Relaxed crystal structures

Mg3Cd3Te2Se4 (P-4m2), relaxed in r2SCAN+rVV10:
{"group": "P-4m2", "cell": {"a": 4.388, "c": 18.397}, "sites": [["Cd", "1a", 0, 0, 0], ["Cd", "2f", 0.5, 0.5, 0.1616], ["Mg", "2e", 0, 0, 0.3177], ["Mg", "1c", 0.5, 0.5, 0.5], ["Se", "2g", 0, 0.5, 0.0807], ["Se", "2g", 0, 0.5, 0.7569], ["Te", "2g", 0, 0.5, 0.4087]]}

Li3Cd6In3Te4Se8 (P-4), relaxed in r2SCAN+rVV10:
{"group": "P-4", "cell": {"a": 6.187, "c": 18.304}, "sites": [["Li", "1a", 0, 0, 0], ["In", "1c", 0.5, 0.5, 0], ["Li", "2g", 0, 0.5, 0.1862], ["In", "2g", 0, 0.5, 0.825], ["Cd", "2e", 0, 0, 0.3377], ["Cd", "2f", 0.5, 0.5, 0.3358], ["Cd", "2g", 0, 0.5, 0.5031], ["Te", "4h", 0.2291, 0.2549, 0.0898], ["Se", "4h", 0.2499, 0.753, 0.2547], ["Se", "4h", 0.2469, 0.2549, 0.4184]]}

Li3TlCd6In2Te4Se8 (P-4), relaxed in r2SCAN+rVV10:
{"group": "P-4", "cell": {"a": 6.188, "c": 18.388}, "sites": [["Li", "1a", 0, 0, 0], ["Tl", "1c", 0.5, 0.5, 0], ["Li", "2g", 0, 0.5, 0.1876], ["In", "2g", 0, 0.5, 0.8235], ["Cd", "2e", 0, 0, 0.3381], ["Cd", "2f", 0.5, 0.5, 0.337], ["Cd", "2g", 0, 0.5, 0.5031], ["Te", "4h", 0.2244, 0.2501, 0.0921], ["Se", "4h", 0.2504, 0.7523, 0.2558], ["Se", "4h", 0.2465, 0.2545, 0.4188]]}

Li3Tl2Cd6InTe4Se8 (P2), relaxed in r2SCAN+rVV10:
{"group": "P2", "cell": {"a": 6.2, "b": 18.47, "c": 6.183, "beta": 89.97}, "sites": [["Li", "1a", 0, 0, 0], ["Li", "1c", 0.5, 0.1909, 0], ["Li", "1b", 0, 0.8119, 0.5], ["Tl", "1d", 0.5, -0.0014, 0.5], ["Tl", "1b", 0, 0.1747, 0.5], ["In", "1c", 0.5, 0.8237, 0], ["Cd", "1a", 0, 0.3407, 0], ["Cd", "1d", 0.5, 0.3392, 0.5], ["Cd", "1c", 0.5, 0.5045, 0], ["Cd", "1b", 0, 0.4988, 0.5], ["Cd", "1a", 0, 0.6629, 0], ["Cd", "1d", 0.5, 0.6637, 0.5], ["Te", "2e", 0.259, 0.0907, 0.2175], ["Te", "2e", 0.7772, 0.9076, 0.2499], ["Se", "2e", 0.749, 0.2592, 0.2467], ["Se", "2e", 0.2543, 0.4211, 0.2471], ["Se", "2e", 0.7534, 0.5826, 0.2542], ["Se", "2e", 0.749, 0.7447, 0.7524]]}

LiHgCd3InTe2Se4 (P-421m), relaxed in r2SCAN:
{"group": "P-42_1m", "cell": {"a": 6.219, "c": 18.719}, "sites": [["In", "2a", 0, 0, 0], ["Li", "2c", 0, 0.5, 0.1827], ["Hg", "2c", 0, 0.5, 0.8012], ["Cd", "4d", 0, 0, 0.3398], ["Cd", "2c", 0, 0.5, 0.4993], ["Te", "4e", 0.2526, 0.7526, 0.9074], ["Se", "4e", 0.2354, 0.7354, 0.259], ["Se", "4e", 0.2491, 0.7491, 0.5801]]}

Li2Hg3Cd6SnTe4Se8 (P-4), relaxed in r2SCAN+rVV10:
{"group": "P-4", "cell": {"a": 6.192, "c": 18.545}, "sites": [["Sn", "1a", 0, 0, 0], ["Hg", "1c", 0.5, 0.5, 0], ["Li", "2g", 0, 0.5, 0.1825], ["Hg", "2g", 0, 0.5, 0.8029], ["Cd", "2e", 0, 0, 0.3375], ["Cd", "2f", 0.5, 0.5, 0.3408], ["Cd", "2g", 0, 0.5, 0.499], ["Te", "4h", 0.2436, 0.2506, 0.0929], ["Se", "4h", 0.2376, 0.7319, 0.2581], ["Se", "4h", 0.2498, 0.2471, 0.4196]]}

Li2Hg3Cd6GeTe4Se8 (P-4), relaxed in r2SCAN+rVV10:
{"group": "P-4", "cell": {"a": 6.143, "c": 18.508}, "sites": [["Ge", "1a", 0, 0, 0], ["Hg", "1c", 0.5, 0.5, 0], ["Li", "2g", 0, 0.5, 0.1783], ["Hg", "2g", 0, 0.5, 0.808], ["Cd", "2e", 0, 0, 0.3342], ["Cd", "2f", 0.5, 0.5, 0.3394], ["Cd", "2g", 0, 0.5, 0.4989], ["Te", "4h", 0.2311, 0.239, 0.0873], ["Se", "4h", 0.2388, 0.7296, 0.2547], ["Se", "4h", 0.2489, 0.246, 0.4184]]}

Li2Hg3Cd6SnTe4Se8 (P222), relaxed in r2SCAN+rVV10:
{"group": "P222", "cell": {"a": 6.192, "b": 6.195, "c": 18.541}, "sites": [["Sn", "1a", 0, 0, 0], ["Hg", "1e", 0.5, 0.5, 0], ["Li", "2s", 0, 0.5, 0.1824], ["Hg", "2r", 0.5, 0, 0.1975], ["Cd", "2q", 0, 0, 0.3376], ["Cd", "2t", 0.5, 0.5, 0.3408], ["Cd", "1g", 0, 0.5, 0.5], ["Cd", "1f", 0.5, 0, 0.5], ["Te", "4u", 0.2434, 0.2505, 0.0929], ["Se", "4u", 0.2375, 0.7318, 0.2581], ["Se", "4u", 0.2488, 0.2482, 0.4196]]}

Li2Hg3Cd6GeTe4Se8 (P222), relaxed in r2SCAN+rVV10:
{"group": "P222", "cell": {"a": 6.13, "b": 6.158, "c": 18.515}, "sites": [["Ge", "1a", 0, 0, 0], ["Hg", "1e", 0.5, 0.5, 0], ["Li", "2s", 0, 0.5, 0.1777], ["Hg", "2r", 0.5, 0, 0.1928], ["Cd", "2q", 0, 0, 0.3343], ["Cd", "2t", 0.5, 0.5, 0.3394], ["Cd", "1g", 0, 0.5, 0.5], ["Cd", "1f", 0.5, 0, 0.5], ["Te", "4u", 0.2313, 0.2382, 0.0873], ["Se", "4u", 0.2381, 0.7292, 0.2547], ["Se", "4u", 0.2478, 0.2472, 0.4184]]}
